Relaxed point defects in Mg17Al12 (I-43m)

Each is one defect in a periodic cell, named by the atoms that it adds and removes. Nearby atoms may have rearranged, and its site needn't be the most stable one. Unless it was free, the lattice is the bulk crystal's, which may come from another functional.

One Mg vacancy (Al24Mg33), relaxed in r2SCAN:
57
Lattice="0 0 -10.4586 0 10.4586 0 10.4586 0 0" pbc="T T T"
Mg 0.104 0.104 -10.355
Mg 6.727 3.732 -10.026
Mg 3.732 6.727 -10.026
Al 7.536 0.963 -9.496
Al 9.505 2.882 -9.511
Al 0.963 7.536 -9.496
Al 2.882 9.505 -9.511
Mg 8.982 5.661 -8.974
Mg 5.661 8.982 -8.974
Mg 4.641 1.513 -8.946
Mg 1.513 4.641 -8.946
Mg 8.676 8.676 -8.675
Al 4.308 4.308 -8.1
Al 6.188 6.188 -8.127
Al 9.505 0.948 -7.576
Al 0.948 9.505 -7.576
Mg 7.027 3.424 -7.034
Mg 3.424 7.027 -7.034
Mg 6.727 0.433 -6.727
Mg 10.001 3.754 -6.704
Mg 0.433 6.727 -6.727
Mg 3.754 10.001 -6.704
Al 4.308 2.359 -6.15
Al 2.359 4.308 -6.15
Al 8.11 6.169 -6.187
Al 6.169 8.11 -6.187
Mg 1.513 1.513 -5.818
Mg 8.952 8.952 -5.658
Mg 5.229 5.229 -5.229
Mg 8.982 1.485 -4.798
Mg 1.485 8.982 -4.798
Al 6.188 2.332 -4.271
Al 8.11 4.271 -4.289
Al 2.332 6.188 -4.271
Al 4.271 8.11 -4.289
Mg 3.732 0.433 -3.732
Mg 0.433 3.732 -3.732
Mg 10.022 6.737 -3.722
Mg 6.737 10.022 -3.722
Mg 3.424 3.424 -3.432
Mg 7.023 7.023 -3.436
Al 0.963 0.963 -2.923
Al 9.526 9.526 -2.869
Al 6.169 4.271 -2.348
Al 4.271 6.169 -2.348
Mg 8.676 1.784 -1.783
Mg 1.784 8.676 -1.783
Mg 5.661 1.485 -1.477
Mg 8.952 4.8 -1.507
Mg 1.485 5.661 -1.477
Mg 4.8 8.952 -1.507
Al 2.882 0.948 -0.954
Al 0.948 2.882 -0.954
Al 9.526 7.589 -0.933
Al 7.589 9.526 -0.933
Mg 3.754 3.754 -0.458
Mg 6.737 6.737 -0.437

One Al vacancy (Al23Mg34), relaxed in r2SCAN:
57
Lattice="0 0 -10.4586 0 10.4586 0 10.4586 0 0" pbc="T T T"
Mg 6.726 3.732 -10.026
Mg 3.732 6.726 -10.026
Al 7.584 0.935 -9.535
Al 9.519 2.888 -9.498
Al 0.935 7.584 -9.535
Al 2.888 9.519 -9.498
Mg 4.785 1.485 -8.986
Mg 1.485 4.785 -8.986
Mg 8.96 5.664 -8.963
Mg 5.664 8.96 -8.963
Mg 8.666 8.666 -8.678
Mg 1.807 1.807 -8.587
Al 4.288 4.288 -8.115
Al 6.183 6.183 -8.104
Al 9.507 0.942 -7.583
Al 0.942 9.507 -7.583
Mg 7.027 3.436 -7.028
Mg 3.436 7.027 -7.028
Mg 6.719 0.429 -6.742
Mg 10.027 3.722 -6.702
Mg 0.429 6.719 -6.742
Mg 3.722 10.027 -6.702
Al 4.254 2.335 -6.186
Al 2.335 4.254 -6.186
Al 8.113 6.186 -6.169
Al 6.186 8.113 -6.169
Mg 8.98 8.98 -5.647
Mg 1.448 1.448 -5.541
Mg 5.226 5.226 -5.222
Mg 8.907 1.512 -4.814
Mg 1.512 8.907 -4.814
Al 6.143 2.346 -4.287
Al 8.091 4.295 -4.277
Al 2.346 6.143 -4.287
Al 4.295 8.091 -4.277
Mg 3.683 0.402 -3.694
Mg 0.402 3.683 -3.694
Mg 10.027 6.737 -3.737
Mg 6.737 10.027 -3.737
Mg 3.412 3.412 -3.426
Mg 7.038 7.038 -3.415
Al 9.669 9.669 -2.903
Al 6.161 4.271 -2.34
Al 4.271 6.161 -2.34
Mg 8.674 1.811 -1.809
Mg 1.811 8.674 -1.809
Mg 5.652 1.486 -1.498
Mg 8.958 4.809 -1.496
Mg 1.486 5.652 -1.498
Mg 4.809 8.958 -1.496
Al 2.846 0.95 -0.951
Al 0.95 2.846 -0.951
Al 9.516 7.607 -0.99
Al 7.607 9.516 -0.99
Mg 3.728 3.728 -0.419
Mg 6.734 6.734 -0.425
Mg 0.021 0.021 -0.022
